Relaxed crystal structures

In3O4 (R-3m), relaxed in r2SCAN:
{"group": "R-3m", "cell": {"a": 3.554, "c": 27.741}, "sites": [["In", "3a", 0, 0, 0], ["In", "6c", 0, 0, 0.2199], ["O", "6c", 0, 0, 0.1307], ["O", "6c", 0, 0, 0.2969]]}

In3O4 (R3m), relaxed in r2SCAN:
{"group": "R3m", "cell": {"a": 6.454, "c": 36.404}, "sites": [["In", "3a", 0, 0, 0], ["In", "3a", 0, 0, 0.3536], ["In", "3a", 0, 0, 0.649], ["In", "3a", 0, 0, 0.4605], ["In", "3a", 0, 0, 0.5368], ["In", "9b", 0.8322, 0.1678, 0.0748], ["In", "9b", 0.1668, 0.8332, 0.9263], ["In", "3a", 0, 0, 0.1799], ["O", "9b", 0.1539, 0.8461, 0.035], ["O", "9b", 0.8437, 0.1563, 0.9633], ["O", "9b", 0.4973, 0.5027, 0.1001], ["O", "9b", 0.4927, 0.5073, 0.8951], ["O", "3a", 0, 0, 0.7059], ["O", "3a", 0, 0, 0.2939], ["O", "3a", 0, 0, 0.0998], ["O", "3a", 0, 0, 0.9003]]}

In3O4 (Immm), relaxed in r2SCAN:
{"group": "Immm", "cell": {"a": 3.683, "b": 3.864, "c": 29.176}, "sites": [["In", "4i", 0, 0, 0.0477], ["In", "4i", 0, 0, 0.379], ["In", "4i", 0, 0, 0.2098], ["O", "4j", 0.5, 0, 0.094], ["O", "4j", 0.5, 0, 0.4252], ["O", "4j", 0.5, 0, 0.3325], ["O", "4j", 0.5, 0, 0.2354]]}

In2O3 (P42/nmc), relaxed in r2SCAN:
{"group": "P4_2/nmc", "origin": 1, "cell": {"a": 3.751, "c": 9.603}, "sites": [["In", "4d", 0, 0.5, 0.1309], ["O", "2a", 0, 0, 0], ["O", "4c", 0, 0, 0.2959]]}

In3O4 (P21/c), relaxed in r2SCAN:
{"group": "P2_1/c", "cell": {"a": 12.992, "b": 5.554, "c": 5.82, "beta": 99.91}, "sites": [["In", "4e", 0.0891, 0.0071, 0.3337], ["In", "4e", 0.2181, -0.0129, 0.8369], ["In", "4e", 0.3997, 0.4521, 0.03], ["O", "4e", 0.064, 0.8436, 0.678], ["O", "4e", 0.1524, 0.2976, 0.5795], ["O", "4e", 0.2519, 0.8638, 0.483], ["O", "4e", 0.3682, 0.1216, 0.8649]]}

In3O4 (P21/c), relaxed in r2SCAN:
{"group": "P2_1/c", "cell": {"a": 26.004, "b": 5.531, "c": 5.749, "beta": 100.29}, "sites": [["In", "4e", 0.0445, -0.001, 0.3349], ["In", "4e", 0.1118, 0.0006, 0.84], ["In", "4e", 0.2008, 0.5041, 0.0091], ["In", "4e", 0.2669, 0.4923, 0.5155], ["In", "4e", 0.3572, 0.9643, 0.7046], ["In", "4e", 0.4628, 0.0121, 0.7181], ["O", "4e", 0.0317, 0.8528, 0.6852], ["O", "4e", 0.0783, 0.2957, 0.5879], ["O", "4e", 0.1242, 0.8511, 0.4909], ["O", "4e", 0.1883, 0.3477, 0.3566], ["O", "4e", 0.2332, 0.7961, 0.2584], ["O", "4e", 0.2829, 0.3608, 0.1612], ["O", "4e", 0.3424, 0.6261, 0.5447], ["O", "4e", 0.5022, 0.2509, 0.0017]]}

In3O4 (P1), relaxed in r2SCAN:
{"group": "P1", "cell": {"a": 7.214, "b": 3.299, "c": 10.041, "alpha": 88.32, "beta": 120.84, "gamma": 75.45}, "sites": [["In", "1a", 0, 0, 0], ["In", "1a", 0.996, 0.386, 0.334], ["In", "1a", 0.0456, 0.5873, 0.6802], ["In", "1a", 0.5206, 0.254, 0.3482], ["In", "1a", 0.507, 0.7813, 0.6453], ["In", "1a", 0.4988, 0.9503, 0.0209], ["O", "1a", 0.9418, 0.5157, 0.1107], ["O", "1a", 0.0935, 0.4676, 0.8971], ["O", "1a", 0.368, 0.8406, 0.1892], ["O", "1a", 0.6607, 0.1871, 0.7923], ["O", "1a", 0.3297, 0.3885, 0.4622], ["O", "1a", 0.7012, 0.6622, 0.526], ["O", "1a", 0.7865, 0.0151, 0.2944], ["O", "1a", 0.1576, 1.0279, 0.6111]]}

In3O4 (C2/m), relaxed in r2SCAN:
{"group": "C2/m", "cell": {"a": 13.305, "b": 3.408, "c": 12.664, "beta": 121.21}, "sites": [["In", "4i", 0.1392, 0, 0.1677], ["In", "4i", 0.3709, 0, 0.1074], ["In", "4i", 0.9003, 0, 0.3847], ["O", "4i", 0.2917, 0, 0.3392], ["O", "4i", 0.8963, 0, 0.2199], ["O", "4i", 0.1777, 0, 0.0281], ["O", "4i", 0.548, 0, 0.1484]]}

In3O4 (P21/c), relaxed in r2SCAN:
{"group": "P2_1/c", "cell": {"a": 29.661, "b": 5.506, "c": 5.802, "beta": 89.48}, "sites": [["In", "4e", 0.0385, 0.0001, 0.2982], ["In", "4e", 0.0961, 0, 0.7449], ["In", "4e", 0.173, 0.5, 0.8414], ["In", "4e", 0.2307, 0.5001, 0.2881], ["In", "4e", 0.3076, 0.0005, 0.3846], ["In", "4e", 0.3651, 0.9997, 0.8312], ["In", "4e", 0.4431, 0.4984, 0.9313], ["In", "2b", 0.5, 0, 0], ["O", "4e", 0.0274, 0.8517, 0.657], ["O", "4e", 0.0673, 0.2966, 0.5217], ["O", "4e", 0.1073, 0.8516, 0.3862], ["O", "4e", 0.162, 0.3519, 0.2003], ["O", "4e", 0.2021, 0.7966, 0.0651], ["O", "4e", 0.2419, 0.3515, 0.9295], ["O", "4e", 0.2968, 0.8513, 0.743], ["O", "4e", 0.3365, 0.2967, 0.6079], ["O", "4e", 0.377, 0.8519, 0.473], ["O", "4e", 0.4319, 0.1364, 0.7852]]}

In3O4 (P-3), relaxed in r2SCAN:
{"group": "P-3", "cell": {"a": 5.523, "c": 32.15}, "sites": [["In", "2d", "1/3", "2/3", 0.0108], ["In", "2c", 0, 0, 0.0645], ["In", "2d", "1/3", "2/3", 0.9139], ["In", "2c", 0, 0, 0.1613], ["In", "2d", "1/3", "2/3", 0.1397], ["In", "2d", "1/3", "2/3", 0.2366], ["In", "2d", "1/3", "2/3", 0.7851], ["In", "2c", 0, 0, 0.2901], ["In", "2d", "1/3", "2/3", 0.6881], ["In", "2c", 0, 0, 0.3866], ["In", "2d", "1/3", "2/3", 0.3662], ["In", "2d", "1/3", "2/3", 0.5578], ["In", "2d", "1/3", "2/3", 0.4651], ["In", "1b", 0, 0, 0.5], ["O", "6g", 0.3702, 0.3335, 0.0377], ["O", "6g", 0.2968, 0.0004, 0.1132], ["O", "6g", 0.0372, 0.6675, 0.1887], ["O", "6g", 0.9636, 0.3343, 0.2643], ["O", "6g", 0.7033, 0.0008, 0.3399], ["O", "6g", 0.6315, 0.6703, 0.4163]]}

In3O4 (C2/c), relaxed in r2SCAN:
{"group": "C2/c", "cell": {"a": 59.471, "b": 5.535, "c": 5.791, "beta": 94.56}, "sites": [["In", "8f", 0.2692, 0.2499, 0.315], ["In", "8f", 0.298, 0.2497, 0.7891], ["In", "8f", 0.3364, 0.7495, 0.9191], ["In", "8f", 0.3652, 0.7506, 0.3931], ["In", "8f", 0.4036, 0.2529, 0.5227], ["In", "8f", 0.4322, 0.2431, -0.0031], ["In", "8f", 0.4706, 0.7242, 0.128], ["In", "4e", 0, 0.668, 0.25], ["O", "8f", 0.2637, 0.1014, 0.6695], ["O", "8f", 0.2837, 0.5459, 0.5524], ["O", "8f", 0.3036, 0.1013, 0.4349], ["O", "8f", 0.331, 0.6019, 0.274], ["O", "8f", 0.3511, 0.0458, 0.1574], ["O", "8f", 0.371, 0.5999, 0.0398], ["O", "8f", 0.3984, 0.1002, 0.8774], ["O", "8f", 0.4187, 0.547, 0.761], ["O", "8f", 0.4384, 0.1083, 0.6411], ["O", "8f", 0.4664, 0.3657, -0.0085]]}

In3O4 (P-1), relaxed in r2SCAN:
{"group": "P-1", "cell": {"a": 26.955, "b": 5.507, "c": 5.815, "alpha": 90.55, "beta": 87.01, "gamma": 90.52}, "sites": [["In", "2i", 0.0424, 0.0026, 0.2898], ["In", "2i", 0.0423, 0.5024, 0.79], ["In", "2i", 0.1058, 0.0042, 0.7236], ["In", "2i", 0.1057, 0.5039, 0.2241], ["In", "2i", 0.1904, 0.5095, 0.8036], ["In", "2i", 0.1906, 0.0087, 0.3037], ["In", "2i", 0.2538, 0.5101, 0.2377], ["In", "2i", 0.2536, 0.0107, 0.7379], ["In", "2i", 0.3398, 0.0158, 0.3206], ["In", "2i", 0.3379, 0.5161, 0.8148], ["In", "2i", 0.4025, 0.0156, 0.752], ["In", "2i", 0.4012, 0.5253, 0.247], ["In", "2i", 0.4836, 0.5061, 0.7612], ["In", "1f", 0.5, 0, 0.5], ["O", "2i", 0.0302, 0.8526, 0.6505], ["O", "2i", 0.0302, 0.6495, 0.1511], ["O", "2i", 0.0744, 0.2999, 0.5069], ["O", "2i", 0.0741, 0.2067, 0.0072], ["O", "2i", 0.1183, 0.8567, 0.3629], ["O", "2i", 0.1181, 0.6543, 0.8634], ["O", "2i", 0.1786, 0.3588, 0.1644], ["O", "2i", 0.1785, 0.1563, 0.6644], ["O", "2i", 0.2225, 0.806, 0.0209], ["O", "2i", 0.2225, 0.713, 0.5215], ["O", "2i", 0.2665, 0.3632, 0.8765], ["O", "2i", 0.2671, 0.1606, 0.3768], ["O", "2i", 0.3267, 0.8706, 0.6838], ["O", "2i", 0.3264, 0.6633, 0.178], ["O", "2i", 0.3724, 0.3159, 0.5345], ["O", "2i", 0.3724, 0.2213, 0.0377], ["O", "2i", 0.4147, 0.8663, 0.3971], ["O", "2i", 0.4138, 0.6585, 0.8878]]}

In3O4 (Cc), no spin, relaxed in r2SCAN:
{"group": "Cc", "cell": {"a": 60.19, "b": 5.531, "c": 5.813, "beta": 93.04}, "sites": [["In", "4a", 0.2692, 0.2499, 0.315], ["In", "4a", 0.7313, 0.25, 0.1948], ["In", "4a", 0.2975, 0.2498, 0.7808], ["In", "4a", 0.703, 0.2498, 0.7291], ["In", "4a", 0.3354, 0.7495, 0.901], ["In", "4a", 0.6651, 0.7494, 0.6088], ["In", "4a", 0.3637, 0.7509, 0.3667], ["In", "4a", 0.6368, 0.7508, 0.1432], ["In", "4a", 0.4016, 0.2536, 0.486], ["In", "4a", 0.5989, 0.2542, 1.0233], ["In", "4a", 0.4298, 0.2416, 0.9522], ["In", "4a", 0.571, 0.2419, 0.5561], ["In", "4a", 0.4679, 0.7236, 0.0707], ["In", "4a", 0.5329, 0.7125, 0.4197], ["In", "4a", 0.4935, 0.1442, 0.1174], ["O", "4a", 0.2638, 0.1013, 0.6706], ["O", "4a", 0.7368, 0.101, 0.8396], ["O", "4a", 0.2835, 0.5462, 0.5486], ["O", "4a", 0.7172, 0.5462, 0.962], ["O", "4a", 0.3032, 0.1008, 0.4258], ["O", "4a", 0.6975, 0.1013, 0.0845], ["O", "4a", 0.3302, 0.6018, 0.2568], ["O", "4a", 0.6705, 0.6018, 0.253], ["O", "4a", 0.3499, 0.046, 0.1356], ["O", "4a", 0.6508, 0.0461, 0.3751], ["O", "4a", 0.3696, 0.5991, 0.0129], ["O", "4a", 0.6312, 0.5998, 0.4974], ["O", "4a", 0.3965, 0.1001, 0.8421], ["O", "4a", 0.6042, 0.0978, 0.6694], ["O", "4a", 0.417, 0.5471, 0.7217], ["O", "4a", 0.5847, 0.5469, 0.7915], ["O", "4a", 0.4359, 0.1099, 0.5954], ["O", "4a", 0.5643, 0.1091, 0.9155], ["O", "4a", 0.4642, 0.3648, 0.9435], ["O", "4a", 0.5383, 0.3733, 0.573]]}

In3O4 (C2/c), relaxed in r2SCAN:
{"group": "C2/c", "cell": {"a": 16.316, "b": 10.104, "c": 10.127, "beta": 112.57}, "sites": [["In", "8f", 0.0733, 0.0091, 0.1379], ["In", "8f", 0.0741, 0.225, 0.8895], ["In", "8f", 0.0824, 0.2849, 0.4034], ["In", "8f", 0.0862, 0.4991, 0.1546], ["In", "8f", 0.2285, 0.247, 0.7411], ["In", "8f", 0.2441, 0.0018, 0.5249], ["O", "4e", 0, 0.1381, 0.25], ["O", "4e", 0, 0.4277, 0.25], ["O", "8f", 0.0081, 0.3573, 0.9892], ["O", "8f", 0.1475, 0.1342, 0.5462], ["O", "8f", 0.1545, 0.3671, 0.8405], ["O", "8f", 0.1624, 0.1463, 0.096], ["O", "8f", 0.1662, 0.0881, 0.8246], ["O", "8f", 0.1726, 0.357, 0.3024], ["O", "8f", 0.1782, 0.407, 0.58]]}
